Relaxed structures from a DFT study of interstitial C in ScAl7N8 (Cm)

They can include metastable forms and reference structures, such as a clean host or a free molecule. Learned potentials proposed many of the starting structures, and made any amorphous part.

A periodic cell (Al28CN32Sc4, charge +2), relaxed in r2SCAN:
65
Lattice="-5.0116 6.3218 5.4805 5.0116 6.3218 -5.4805 -5.0257 6.3218 -5.484" pbc="T T T"
Al 0.179 11.178 -8.133
N -0.628 9.481 -7.689
Al -2.619 9.482 -7.406
Al -2.472 12.667 -7.295
N -0.517 12.667 -7.291
Sc -0.084 9.481 -5.58
Al -4.795 15.804 -5.615
Al -4.941 9.482 -5.473
N -2.976 9.482 -5.511
N 2.013 9.482 -5.497
N -3.011 12.673 -5.47
N -2.93 15.804 -5.486
Al 0.085 6.307 -5.44
Al -2.471 7.875 -4.567
Al 2.555 7.92 -4.552
Al -2.471 11.089 -4.567
N -0.566 7.82 -4.539
N -5.58 7.975 -4.531
N -5.58 10.989 -4.532
N -0.566 11.143 -4.539
Al -2.415 14.186 -4.53
N -5.604 14.567 -4.355
N -5.606 17.041 -4.357
C -6.12 15.802 -3.646
Al -4.958 7.936 -2.759
N -3.056 7.914 -2.756
Al 0.06 7.893 -2.773
Al -4.958 11.028 -2.76
N -3.056 11.05 -2.756
Al 0.06 11.071 -2.774
N -3.002 4.75 -2.702
Al 0.018 4.787 -2.693
N 1.902 4.804 -2.688
N 1.959 7.898 -2.744
Al -4.832 14.107 -2.652
N -3.002 14.213 -2.703
N -5.618 9.482 -1.986
N -0.589 6.37 -1.894
Al -7.475 9.482 -1.907
Al -2.447 9.482 -1.854
N -0.589 12.593 -1.894
Al -2.388 3.159 -1.802
N -0.498 3.16 -1.815
Al -2.458 6.374 -1.827
N -0.503 9.482 -1.842
Al -7.485 12.618 -1.814
N -5.53 12.617 -1.81
Al -2.459 12.59 -1.826
N -3.031 9.482 -0.073
Al -4.926 6.335 0.041
N -2.966 6.361 0.032
Sc -5.089 9.482 -0.025
N -8.023 12.613 0.011
N -2.967 12.603 0.031
Sc -0.079 6.417 0.059
Sc -0.079 12.548 0.058
Al -2.456 4.722 0.929
N -5.563 7.787 1.01
Al -2.572 8.004 0.992
Al -2.572 10.962 0.99
Al -7.426 11.1 0.95
N -5.563 11.177 1.01
N -3.053 4.744 2.737
N -3.111 7.837 2.793
Al -4.994 7.855 2.787

A periodic cell (Al28CN32Sc4, charge +4), relaxed in r2SCAN:
65
Lattice="-5.0116 6.3218 5.4805 5.0116 6.3218 -5.4805 -5.0257 6.3218 -5.484" pbc="T T T"
Al 0.191 11.265 -8.088
N -0.633 9.484 -7.761
Al -2.761 9.481 -7.319
Al -2.483 12.675 -7.296
N -0.542 12.698 -7.274
Al -4.776 15.805 -5.721
Sc -0.08 9.482 -5.561
N 2.037 6.308 -5.468
N -2.984 9.482 -5.475
N 2.005 9.481 -5.509
N -3.017 12.67 -5.466
N -2.937 15.804 -5.493
Al 0.055 6.314 -5.44
Al -4.966 9.482 -5.446
Al 2.551 7.931 -4.55
N -0.576 7.824 -4.545
Al -2.477 7.87 -4.542
N -5.586 7.968 -4.529
N -5.585 10.996 -4.527
Al -2.476 11.092 -4.543
N -0.576 11.139 -4.544
Al -2.407 14.187 -4.538
N -5.606 14.622 -4.326
N -5.604 16.985 -4.328
C -5.687 15.804 -3.646
Al -4.961 7.947 -2.758
Al 0.057 7.887 -2.788
Al -4.959 11.017 -2.756
Al 0.059 11.075 -2.787
N -3.008 4.75 -2.71
Al 0.015 4.783 -2.695
N 1.93 4.768 -2.704
N -3.062 7.912 -2.735
N 1.949 7.895 -2.749
N -3.06 11.053 -2.735
N -3.006 14.215 -2.71
Al -4.82 14.022 -2.608
N -5.616 9.482 -1.985
N -0.574 6.361 -1.894
Al -7.468 9.481 -1.926
N -0.523 9.481 -1.879
N -0.573 12.601 -1.895
Al -2.378 3.161 -1.805
N -0.472 3.16 -1.808
Al -2.443 6.373 -1.836
Al -2.454 9.482 -1.842
Al -7.492 12.61 -1.816
N -5.551 12.589 -1.794
Al -2.441 12.592 -1.836
Al -4.955 6.325 0.039
N -2.975 6.334 0.013
Sc -5.096 9.483 -0.034
N -2.994 9.481 -0.007
N -8.03 12.617 0.012
Sc -0.067 6.397 0.05
Sc -0.068 12.566 0.05
Al -2.46 4.71 0.928
Al -7.422 11.101 0.943
N -5.545 7.792 1.01
Al -2.703 7.92 0.951
Al -2.71 11.043 0.952
N -5.548 11.17 1.01
N -3.06 4.747 2.73
Al -4.995 7.859 2.787
N -3.08 7.872 2.774

A periodic cell (Al28CN32Sc4), relaxed in r2SCAN:
65
Lattice="-5.0116 6.3218 5.4805 5.0116 6.3218 -5.4805 -5.0257 6.3218 -5.484" pbc="T T T"
Al -0.001 10.777 -8.368
C -0.768 12.337 -7.498
N -0.704 9.369 -7.427
Al -2.581 9.483 -7.34
Al -2.706 12.632 -7.337
Al -2.575 15.795 -7.334
N -2.991 6.32 -5.483
N 1.955 6.317 -5.463
Al -5.008 9.486 -5.467
N -3.061 9.505 -5.491
Sc -0.041 9.516 -5.507
N 2.03 9.483 -5.472
N -3.09 12.647 -5.487
N -3.062 15.785 -5.481
Sc 4.974 6.305 -5.44
N -0.593 7.816 -4.559
Al -2.46 7.909 -4.602
Al -2.521 11.11 -4.554
N -5.676 17.219 -4.594
Al 2.497 7.911 -4.524
N -5.641 8.002 -4.47
N -5.604 10.936 -4.476
N -0.618 11.199 -4.491
Al -2.542 14.188 -4.532
N -5.599 14.329 -4.491
N -3.132 4.668 -2.767
Al -0.086 4.75 -2.758
N 1.811 4.713 -2.763
Al -0.085 7.874 -2.771
N -3.009 8.046 -2.826
Al -4.882 8.18 -2.799
N 1.83 7.905 -2.743
Al -5.006 11.088 -2.73
N -3.099 11.081 -2.723
Al -0.005 11.079 -2.716
Al -5.011 14.176 -2.732
N -3.118 14.223 -2.708
N -0.769 6.317 -1.985
N -5.713 9.561 -1.953
N -0.643 12.641 -1.898
Al -2.481 3.15 -1.819
N -0.581 3.165 -1.795
Al -2.759 6.356 -1.838
Al -2.436 9.525 -1.834
N -0.545 9.481 -1.849
Al -7.504 12.637 -1.828
N -5.59 12.629 -1.828
Al -2.525 12.651 -1.828
N -4.743 6.732 -1.567
Sc -0.175 6.305 -0.033
Sc -5.072 9.417 -0.028
Al 0.028 9.442 -0.035
N -2.996 9.454 -0.021
Al -5.01 12.627 0.007
N -2.904 6.313 0.161
Al -4.825 6.398 0.3
Al -2.535 11.027 0.926
Al -7.502 11.062 0.92
N -5.631 11.126 0.941
Al -2.448 4.683 0.995
Al -2.442 7.952 0.989
N -5.675 7.823 1.083
N -3.121 4.749 2.77
Al -5.031 7.905 2.811
N -3.127 7.886 2.769

A periodic cell (Al28CN32Sc4, atomic moments summing to 1.2 μB), relaxed in r2SCAN:
65
Lattice="-5.0116 6.3218 5.4805 5.0116 6.3218 -5.4805 -5.0257 6.3218 -5.484" pbc="T T T"
Sc -0.063 12.624 -10.881
Al 0 10.832 -8.371
C -0.768 12.443 -7.619
N -0.684 9.408 -7.438
Al -2.706 12.598 -7.377
Al -2.561 9.479 -7.342
Al -2.564 15.798 -7.345
N 1.959 6.306 -5.46
Al -4.999 9.51 -5.471
N -3.046 9.498 -5.486
Sc -0.049 9.517 -5.505
N 2.019 9.488 -5.474
N -3.036 12.644 -5.51
N -3.053 15.775 -5.482
N -0.598 7.808 -4.558
Al -2.468 7.89 -4.592
Al -2.502 11.103 -4.555
N -5.676 17.183 -4.599
Al 2.508 7.914 -4.538
N -5.641 8.047 -4.513
N -5.601 10.968 -4.49
N -0.614 11.18 -4.456
Al -2.519 14.183 -4.522
N -5.605 14.305 -4.494
N -3.125 4.703 -2.75
Al -0.071 4.724 -2.778
N 1.814 4.687 -2.78
Al -0.053 7.879 -2.784
N -3.048 7.968 -2.804
Al -4.932 8.136 -2.811
N 1.848 7.901 -2.75
Al -5.003 11.101 -2.739
N -3.095 11.071 -2.729
Al -0.007 11.069 -2.689
Al -5.015 14.192 -2.732
N -3.12 14.223 -2.706
N -0.702 6.31 -1.993
N -5.71 9.584 -1.985
N -0.634 12.633 -1.864
Al -2.482 3.151 -1.813
N -0.581 3.179 -1.787
Al -2.619 6.343 -1.845
Al -2.457 9.495 -1.842
N -0.558 9.457 -1.848
Al -7.5 12.629 -1.825
N -5.585 12.642 -1.826
Al -2.518 12.644 -1.824
N -5.079 6.949 -1.365
Sc -0.108 6.309 -0.037
Sc -5.093 9.377 -0.049
N -3.013 9.432 -0.034
Al 0.029 9.422 -0.036
N -8.008 12.633 -0.004
Al -5.005 12.618 0.005
N -2.939 6.304 0.102
Al -4.851 6.388 0.358
Al -2.532 11.001 0.91
Al -7.499 11.059 0.912
N -5.629 11.108 0.928
Al -2.448 4.692 0.978
Al -2.451 7.933 0.975
N -5.666 7.834 1.156
N -3.121 4.749 2.761
N -3.111 7.877 2.772
Al -5.016 7.907 2.857

A periodic cell (Al28CN32Sc4, charge -2), relaxed in r2SCAN:
65
Lattice="-5.0116 6.3218 5.4805 5.0116 6.3218 -5.4805 -5.0257 6.3218 -5.484" pbc="T T T"
Al 0.064 10.979 -8.167
N -0.586 9.413 -7.362
Al -2.416 12.62 -7.351
Al -2.478 9.453 -7.307
N -0.516 12.6 -7.321
Sc 0.21 9.19 -5.463
N -3.116 9.507 -5.527
N 2.289 9.564 -5.508
Sc -4.934 12.633 -5.504
N -2.868 12.607 -5.506
Al -4.937 15.748 -5.461
N -3.013 15.761 -5.481
Al -0.433 6.403 -5.406
N 1.214 7.065 -5.318
Al -2.389 10.993 -4.605
N -0.501 11.018 -4.588
Al -2.409 14.186 -4.581
Al -2.743 7.918 -4.517
Al 2.659 7.978 -4.517
N -5.551 11.019 -4.493
N -5.56 14.266 -4.491
N -0.935 7.899 -4.375
N -5.442 8.074 -4.434
N -5.474 17.178 -4.444
Al 0.052 4.743 -2.774
Al 0.022 7.846 -2.789
N -3.036 11.009 -2.792
Al 0.084 10.997 -2.815
N -3.031 14.203 -2.783
N -3.058 4.704 -2.701
N 1.968 4.716 -2.743
Al -4.976 7.91 -2.673
N 1.973 7.898 -2.695
Al -4.966 11.048 -2.732
Al -4.96 14.166 -2.703
N -3.119 7.898 -2.627
N -0.47 12.596 -2.115
Al -2.352 12.605 -1.981
Al -2.377 3.128 -1.853
N -0.482 3.126 -1.89
N -0.59 6.285 -1.939
N -5.624 9.492 -1.912
Al -7.559 12.609 -1.852
N -5.654 12.592 -1.863
Al -2.48 6.304 -1.838
Al -7.501 9.473 -1.836
Al -2.404 9.467 -1.826
N -0.49 9.454 -1.814
C -2.536 12.634 -0.054
Al 0.006 3.199 -0.008
Al -4.954 6.251 0.005
N -3.002 6.315 0.013
N -2.895 9.443 0.008
Sc -4.971 9.519 0.003
N -8.044 12.621 -0.021
Sc -0.313 12.63 -0.03
Al -2.395 4.763 0.934
N -5.544 7.792 0.918
Al -2.412 7.884 0.93
Al -7.587 11.057 0.94
Al -2.331 10.97 0.965
N -5.697 11.125 0.998
N -3.045 4.697 2.718
Al -4.911 7.872 2.678
N -3.029 7.891 2.722

A periodic cell (Al28CN32Sc4, charge -4), relaxed in r2SCAN:
65
Lattice="-5.0116 6.3218 5.4805 5.0116 6.3218 -5.4805 -5.0257 6.3218 -5.484" pbc="T T T"
Al 0.026 11.062 -8.3
N -0.466 9.486 -7.533
Al 2.398 9.499 -7.409
Al -2.411 12.612 -7.306
N -0.5 12.638 -7.295
Al -2.569 9.373 -7.209
N -4.036 8.4 -6.074
Sc -4.851 6.544 -5.511
Sc -0.133 9.541 -5.515
N 2.103 9.47 -5.52
N -2.881 12.661 -5.482
Al -4.946 15.84 -5.526
N -2.998 15.791 -5.496
N -2.167 9.722 -5.411
Al -2.54 7.995 -4.811
N -5.469 14.279 -4.671
N -5.565 17.336 -4.582
N -0.467 7.758 -4.54
Al 2.341 7.846 -4.517
N -5.639 10.926 -4.535
Al -2.203 11.22 -4.497
Al -2.422 14.225 -4.539
N -0.311 11.322 -4.427
N -5.903 7.9 -4.346
N -3.09 7.937 -2.869
Al 0.023 4.742 -2.775
N -3.107 4.778 -2.838
Al -5.014 7.907 -2.766
Al 0.02 7.882 -2.774
Al -4.94 11.002 -2.808
N -3.03 11.076 -2.788
Al -5.051 14.21 -2.829
N -3.114 14.195 -2.777
N 1.95 4.739 -2.719
N 1.892 7.857 -2.65
Al 0.129 11.147 -2.686
N -0.774 3.27 -1.987
Al -2.496 6.336 -1.983
N -0.625 6.325 -1.997
Al -2.404 9.498 -1.951
Al -7.475 9.446 -1.853
N -5.587 9.471 -1.927
N -0.498 9.502 -1.901
Al -7.366 12.616 -1.906
N -5.451 12.574 -1.903
N -0.644 12.64 -1.895
Al -2.509 12.652 -1.835
Al -0.468 3.003 -0.067
Sc 0.072 6.229 -0.078
N -2.955 6.336 -0.141
N -2.847 9.489 -0.126
N -7.749 12.519 -0.07
Al -4.87 6.414 0.03
Sc -4.912 9.446 0.011
Al -5.015 12.599 -0.038
N -3.091 12.584 -0.015
Al -2.331 7.906 0.794
Al -2.517 4.748 0.905
Al -7.405 11.031 0.894
Al -2.409 11.039 0.908
N -5.532 11.104 0.944
N -5.569 7.848 1.009
C -2.885 7.836 2.573
N -3 4.685 2.753
Al -4.819 7.96 2.977

A periodic cell (Al28CN32Sc4, charge -3, atomic moments summing to 0.5 μB), relaxed in r2SCAN:
65
Lattice="-5.0116 6.3218 5.4805 5.0116 6.3218 -5.4805 -5.0257 6.3218 -5.484" pbc="T T T"
Al 0.056 10.978 -8.163
N -0.592 9.416 -7.362
Al -2.416 12.625 -7.359
Al -2.484 9.451 -7.318
N -0.516 12.594 -7.325
Al -2.517 15.782 -7.319
Sc 0.214 9.165 -5.468
Al -5.017 9.527 -5.459
N -3.11 9.502 -5.533
N 2.297 9.572 -5.497
Sc -4.927 12.617 -5.471
N -2.861 12.61 -5.516
Al -4.964 15.742 -5.465
N -3.042 15.766 -5.482
Al -0.368 6.339 -5.44
N 1.236 7.089 -5.325
Al -2.37 10.993 -4.626
N -0.485 11.006 -4.613
Al -2.39 14.2 -4.593
Al -2.733 7.902 -4.524
Al 2.67 7.981 -4.516
N -5.555 14.256 -4.49
N -0.927 7.858 -4.394
N -5.432 8.058 -4.438
N -5.529 11.018 -4.428
N -5.472 17.179 -4.441
Al 0.036 4.741 -2.762
N 1.958 4.72 -2.752
Al 0.008 7.832 -2.794
N -2.985 11.012 -2.831
Al 0.076 11 -2.832
N -3.03 14.212 -2.787
N -3.074 4.705 -2.681
Al -4.981 7.904 -2.675
N 1.95 7.886 -2.701
Al -4.965 14.177 -2.711
N -3.117 7.899 -2.626
Al -4.923 11.041 -2.606
N -0.467 12.602 -2.13
Al -2.347 12.601 -1.994
N -0.479 3.13 -1.865
N -0.591 6.284 -1.91
N -5.685 9.443 -1.942
N -5.697 12.642 -1.884
Al -2.372 3.132 -1.843
Al -2.481 6.304 -1.825
Al -2.406 9.483 -1.818
N -0.486 9.452 -1.832
Al -7.577 12.622 -1.845
Sc -4.945 9.628 -0.052
C -2.509 12.648 -0.069
Al -4.95 6.262 0.008
N -2.994 6.307 0.024
N -2.834 9.416 0.013
N -8.084 12.617 -0.023
Sc -0.317 12.623 -0.044
N -5.533 7.805 0.9
Al -2.412 7.878 0.937
Al -2.338 10.97 0.935
Al -7.616 11.062 0.948
Al -2.377 4.761 0.957
N -5.759 11.138 1.053
N -3.058 4.702 2.727
Al -4.925 7.885 2.654
N -3.047 7.898 2.72

A periodic cell (Al28CN32Sc4, charge -1, atomic moments summing to 0.6 μB), relaxed in r2SCAN:
65
Lattice="-5.0116 6.3218 5.4805 5.0116 6.3218 -5.4805 -5.0257 6.3218 -5.484" pbc="T T T"
Al 0.065 10.992 -8.167
N -0.586 9.422 -7.366
Al -2.421 12.625 -7.354
Al -2.479 9.449 -7.31
N -0.517 12.61 -7.323
Sc 0.167 9.26 -5.456
Al -4.993 9.524 -5.488
N -3.088 9.502 -5.518
N 2.249 9.55 -5.508
Sc -4.949 12.633 -5.5
N -2.882 12.612 -5.511
Al -4.94 15.753 -5.463
N -3.017 15.76 -5.485
Al -0.463 6.383 -5.429
N 1.265 6.973 -5.363
Al -2.403 11.01 -4.602
N -0.515 11.038 -4.571
Al -2.421 14.186 -4.576
Al -2.692 7.924 -4.511
Al 2.683 7.996 -4.531
N -5.558 11.01 -4.495
N -5.572 14.277 -4.5
N -0.872 7.879 -4.383
N -5.44 8.071 -4.442
N -5.483 17.195 -4.449
Al 0.053 4.742 -2.768
Al 0.011 7.862 -2.755
N -3.042 11.013 -2.782
Al 0.079 11.012 -2.799
N -3.041 14.204 -2.766
N -3.058 4.705 -2.705
N 1.973 4.715 -2.747
Al -4.966 7.914 -2.678
N 1.959 7.896 -2.734
Al -4.971 11.045 -2.735
Al -4.971 14.185 -2.729
N -3.103 7.898 -2.643
N -0.499 12.605 -2.069
Al -2.369 12.598 -1.991
Al -2.379 3.139 -1.851
N -0.481 3.132 -1.875
N -0.59 6.288 -1.938
N -5.629 9.489 -1.917
Al -7.545 12.616 -1.866
N -5.637 12.61 -1.866
Al -2.481 6.301 -1.837
Al -7.507 9.471 -1.846
Al -2.411 9.464 -1.822
N -0.497 9.467 -1.811
Al -4.96 6.262 0.004
N -3.009 6.308 0.009
N -2.909 9.424 0.002
Sc -4.984 9.506 0.003
N -8.004 12.623 -0.02
C -2.54 12.597 -0.022
Sc -0.222 12.634 -0.014
Al -2.403 4.757 0.928
N -5.557 7.788 0.934
Al -2.426 7.872 0.928
Al -7.573 11.043 0.945
Al -2.331 10.913 0.967
N -5.685 11.127 0.999
N -3.048 4.708 2.719
Al -4.924 7.877 2.69
N -3.04 7.887 2.724

A periodic cell (Al28CN32Sc4, charge +1, atomic moments summing to 0.6 μB), relaxed in r2SCAN:
65
Lattice="-5.0116 6.3218 5.4805 5.0116 6.3218 -5.4805 -5.0257 6.3218 -5.484" pbc="T T T"
Al 0.065 11.024 -8.156
N -0.629 9.454 -7.397
Al -2.516 9.45 -7.299
Al -2.438 12.634 -7.31
N -0.534 12.624 -7.304
N -2.874 6.326 -5.484
Sc 0.027 9.437 -5.471
Al -5.026 9.487 -5.479
N -3.102 9.473 -5.492
N 2.107 9.557 -5.482
Sc -5.007 12.629 -5.482
N -2.938 12.633 -5.492
Al -4.948 15.759 -5.461
N -3.024 15.798 -5.459
Al -0.506 6.403 -5.44
N 1.476 6.91 -5.348
Al -2.466 11.034 -4.609
Al -2.45 14.21 -4.576
N -5.603 7.962 -4.498
Al -2.587 7.953 -4.481
N -5.607 10.966 -4.496
N -0.585 11.128 -4.521
N -5.595 14.297 -4.492
N -5.463 17.244 -4.456
N -0.756 7.907 -4.403
Al 2.594 8.154 -4.383
N -3.082 10.988 -2.811
Al 0.047 11.039 -2.767
N -3.061 14.222 -2.759
N -3.062 4.714 -2.687
N 1.96 4.729 -2.714
Al 0.039 4.763 -2.744
Al -5.005 7.902 -2.702
N -3.124 7.906 -2.676
Al 0.008 7.889 -2.714
N 1.93 7.917 -2.661
Al -4.995 11.036 -2.743
Al -4.981 14.218 -2.73
Al -2.391 12.583 -2.141
N -0.544 12.637 -1.979
N -0.612 6.315 -1.932
N -5.644 9.481 -1.932
Al -7.505 12.638 -1.892
N -5.599 12.629 -1.855
Al -2.416 3.143 -1.826
N -0.514 3.154 -1.845
Al -2.497 6.316 -1.831
Al -7.517 9.508 -1.804
Al -2.431 9.471 -1.824
N -0.52 9.489 -1.803
C -2.761 12.29 -0.177
Al -4.985 6.313 0.021
N -3.037 6.325 0.012
N -2.923 9.439 0.004
Sc -5 9.508 0.002
Sc -10.007 12.608 -0.014
Al -2.45 4.776 0.937
Al -2.448 7.875 0.933
N -5.586 7.817 0.963
Al -7.52 11.035 0.989
N -5.638 11.158 0.998
Al -2.276 10.804 1.076
N -3.074 4.735 2.741
Al -4.959 7.905 2.713
N -3.068 7.894 2.733

A periodic cell (Al28CN32Sc4, charge +3, atomic moments summing to 0.6 μB), relaxed in r2SCAN:
65
Lattice="-5.0116 6.3218 5.4805 5.0116 6.3218 -5.4805 -5.0257 6.3218 -5.484" pbc="T T T"
Al 0.18 11.214 -8.116
N -0.653 9.482 -7.716
Al -2.683 9.482 -7.337
Al -2.474 12.665 -7.298
N -0.528 12.678 -7.285
Al -4.792 15.804 -5.661
Sc -0.079 9.482 -5.574
N 2.032 6.307 -5.465
Al -4.96 9.482 -5.458
N -2.991 9.482 -5.482
N 2.01 9.482 -5.501
N -3.01 12.666 -5.471
N -2.94 15.803 -5.487
Al 0.064 6.313 -5.442
Al -2.474 7.874 -4.55
Al 2.554 7.928 -4.551
Al -2.473 11.089 -4.55
N -0.571 7.826 -4.54
N -5.583 7.97 -4.526
N -5.582 10.994 -4.526
N -0.571 11.138 -4.54
Al -2.413 14.185 -4.537
N -5.626 14.584 -4.347
N -5.626 17.023 -4.347
C -5.915 15.804 -3.648
Al -4.958 7.94 -2.755
Al 0.061 7.89 -2.779
Al -4.958 11.023 -2.755
Al 0.061 11.074 -2.779
N -3.008 4.745 -2.711
Al 0.024 4.78 -2.696
N 1.927 4.774 -2.707
N -3.056 7.912 -2.739
N 1.957 7.895 -2.745
N -3.056 11.052 -2.739
N -3.008 14.219 -2.711
Al -4.831 14.071 -2.636
N -5.614 9.482 -1.978
N -0.578 6.362 -1.895
Al -7.471 9.482 -1.911
N -0.509 9.482 -1.857
N -0.578 12.602 -1.895
Al -2.385 3.16 -1.803
N -0.487 3.16 -1.813
Al -2.449 6.366 -1.835
Al -2.445 9.482 -1.843
Al -7.485 12.62 -1.818
N -5.539 12.608 -1.805
Al -2.449 12.598 -1.834
Al -4.947 6.329 0.038
N -2.979 6.335 0.015
Sc -5.08 9.482 -0.021
N -2.997 9.482 -0.026
N -8.022 12.619 0.009
Sc -0.067 6.407 0.055
Sc -0.067 12.557 0.055
Al -2.457 4.714 0.93
Al -7.425 11.1 0.943
N -5.556 7.79 1.01
Al -2.629 7.935 0.954
Al -2.629 11.028 0.954
N -5.557 11.174 1.009
N -3.054 4.747 2.735
Al -4.988 7.862 2.784
N -3.085 7.868 2.773

A periodic cell (Al28CN32Sc4, charge +1, atomic moments summing to 0.6 μB), relaxed in r2SCAN:
65
Lattice="-5.0116 6.3218 5.4805 5.0116 6.3218 -5.4805 -5.0257 6.3218 -5.484" pbc="T T T"
Al -0.008 11.062 -8.229
N -0.659 9.501 -7.426
Al -2.543 12.651 -7.385
N -0.631 12.651 -7.362
Al -2.534 9.503 -7.329
Al -2.533 15.798 -7.318
Al 0.007 6.318 -5.478
N 1.957 6.336 -5.488
Al -4.975 9.446 -5.483
N -3.058 9.467 -5.496
Sc -0.022 9.521 -5.494
N 2.061 9.466 -5.497
N -2.932 12.652 -5.505
N -3.107 15.831 -5.502
Al -0.576 12.687 -5.447
Al -2.47 7.896 -4.59
Al 2.539 7.894 -4.568
N -0.597 7.822 -4.534
N -5.619 7.989 -4.51
N -5.488 10.922 -4.466
Al -2.581 11.036 -4.518
N -0.708 11.127 -4.477
N -5.551 14.346 -4.494
Al -2.633 14.28 -4.506
N -5.615 17.317 -4.507
N -3.093 4.724 -2.768
Al 0.036 4.725 -2.795
N 1.921 4.743 -2.765
N -3.085 7.913 -2.752
Al 0.042 7.923 -2.789
N 1.927 7.917 -2.765
Al 0.009 11.092 -2.766
Al -5.018 7.914 -2.747
Al -4.977 11.035 -2.686
N -3.095 11.052 -2.7
Al -5.008 14.25 -2.704
N -3.132 14.25 -2.685
Al -2.379 6.308 -2.113
N -0.544 6.325 -2.022
N -5.66 9.468 -1.92
N -0.524 9.487 -1.856
Al -7.471 12.645 -1.857
N -0.628 12.646 -1.95
Al -2.515 12.652 -1.851
Al -2.445 3.166 -1.836
N -0.533 3.175 -1.829
Al -2.426 9.494 -1.849
N -5.568 12.644 -1.843
N -2.46 6.148 -0.052
Sc -0.059 6.313 -0.025
C -3.612 6.674 0.045
Sc -4.991 9.417 0.003
Al 0.007 9.525 -0.009
N -2.901 9.555 -0.03
N -7.965 12.644 -0.032
Al -7.489 11.059 0.88
N -5.607 11.127 0.935
Al -2.462 11.105 0.916
Al -2.304 4.507 1.027
Al -2.369 8.134 1.016
N -5.809 7.893 1.052
N -3.076 4.75 2.719
Al -5.03 7.893 2.728
N -3.098 7.904 2.731
Sc -5.008 6.328 5.463

A periodic cell (Al28CN32Sc4, atomic moments summing to 1.2 μB), relaxed in r2SCAN:
65
Lattice="-5.0116 6.3218 5.4805 5.0116 6.3218 -5.4805 -5.0257 6.3218 -5.484" pbc="T T T"
Al -0.01 11.055 -8.239
Al -2.546 15.805 -7.597
N -0.631 9.49 -7.428
Al -2.513 9.49 -7.322
Al -2.455 12.67 -7.323
N -0.553 12.658 -7.326
C -3.468 15.765 -5.855
Al 0.041 6.368 -5.488
Al -5.016 9.492 -5.487
N -3.071 9.492 -5.487
Sc 0 9.49 -5.5
N 2.074 9.49 -5.515
Sc -5.01 12.721 -5.481
N -2.926 12.669 -5.481
Sc -5.017 18.909 -5.484
Al -2.499 7.918 -4.569
Al 2.551 7.897 -4.619
Al -2.496 11.065 -4.567
N -0.625 7.831 -4.534
N -5.609 7.982 -4.545
N -5.611 11.002 -4.545
N -0.622 11.148 -4.533
N -5.742 14.311 -4.475
N -5.73 17.307 -4.481
Al -2.32 14.064 -4.396
Al -5.023 7.914 -2.773
N -3.133 7.91 -2.766
Al -0.021 7.902 -2.773
N 1.903 7.855 -2.841
Al -5.025 11.065 -2.772
N -3.135 11.07 -2.767
Al -0.021 11.076 -2.771
Al -5.025 14.246 -2.757
N -3.103 4.781 -2.692
Al 0.056 4.788 -2.686
N 1.935 4.765 -2.684
N -3.105 14.204 -2.698
N -5.688 9.488 -1.99
Al -2.459 3.17 -1.861
N -0.545 3.169 -1.854
N -0.647 6.355 -1.924
Al -2.566 9.491 -1.888
N -0.694 9.49 -1.942
N -0.648 12.626 -1.929
Al -2.534 6.367 -1.826
Al -7.468 12.63 -1.84
N -5.565 12.643 -1.842
Al -2.534 12.615 -1.834
Al -0.368 9.483 -0.056
Al -4.977 6.292 -0.008
N -3.059 6.329 -0.016
Sc -5.162 9.494 0.014
N -3.009 9.49 -0.025
N -7.945 12.632 0.001
N -3.052 12.651 -0.021
N -7.465 9.507 0.493
Al -2.462 4.762 0.865
N -5.472 7.735 1.025
Al -2.585 7.905 0.956
Al -2.578 11.073 0.953
N -5.466 11.252 1.03
Al -7.324 11.256 1.094
N -3.108 4.795 2.65
Al -4.959 7.872 2.791
N -3.081 7.892 2.799

A periodic cell (Al28CN32Sc4, atomic moments summing to 1.1 μB), relaxed in r2SCAN:
65
Lattice="-5.0116 6.3218 5.4805 5.0116 6.3218 -5.4805 -5.0257 6.3218 -5.484" pbc="T T T"
Al 0.007 11.114 -8.243
N -0.639 9.549 -7.439
Al -2.546 12.693 -7.39
N -0.656 12.684 -7.39
Al -2.515 9.548 -7.34
Al 0.03 6.358 -5.497
N 1.982 6.38 -5.5
Al -4.95 9.487 -5.494
N -3.035 9.509 -5.508
N 2.09 9.521 -5.501
Sc 0.004 9.578 -5.51
N -2.972 12.698 -5.522
Al -0.484 12.754 -5.474
N -3.1 15.881 -5.521
Al -2.446 7.937 -4.597
N -0.571 7.872 -4.566
Al 2.564 7.946 -4.579
N -5.593 8.024 -4.525
N -5.463 10.943 -4.477
Al -2.574 11.098 -4.545
N -0.703 11.185 -4.504
Al -2.635 14.317 -4.534
N -5.543 14.4 -4.503
N -5.594 17.366 -4.526
N -3.073 4.78 -2.778
Al 0.052 4.771 -2.816
N 1.934 4.779 -2.783
Al -4.991 7.939 -2.753
N -3.054 7.953 -2.773
Al 0.064 7.964 -2.815
N 1.945 7.968 -2.784
Al 0.028 11.139 -2.795
Al -4.957 11.071 -2.708
N -3.077 11.095 -2.716
Al -4.994 14.297 -2.723
N -3.121 14.297 -2.698
N -0.51 6.372 -2.074
Al -2.376 6.353 -2.022
N -0.614 12.688 -1.969
Al -7.526 9.524 -1.854
N -5.638 9.504 -1.932
Al -2.409 9.534 -1.864
N -0.508 9.532 -1.881
Al -7.455 12.693 -1.874
N -5.55 12.684 -1.863
Al -2.502 12.697 -1.869
Al -2.433 3.217 -1.849
N -0.52 3.22 -1.842
N -2.397 6.18 -0.094
Sc 0.032 0.048 -0.04
Sc -0.109 6.352 -0.049
C -3.603 6.782 0.022
Sc -4.952 9.431 -0.014
N -2.862 9.593 -0.037
Al 0.015 9.565 -0.026
N -7.937 12.686 -0.046
Al -7.466 11.101 0.874
Al -2.44 11.143 0.906
N -5.582 11.155 0.904
Al -2.294 4.622 0.985
N -5.822 7.943 1.041
Al -2.383 8.111 0.989
N -3.055 4.798 2.701
Al -5.013 7.935 2.708
N -3.076 7.96 2.737
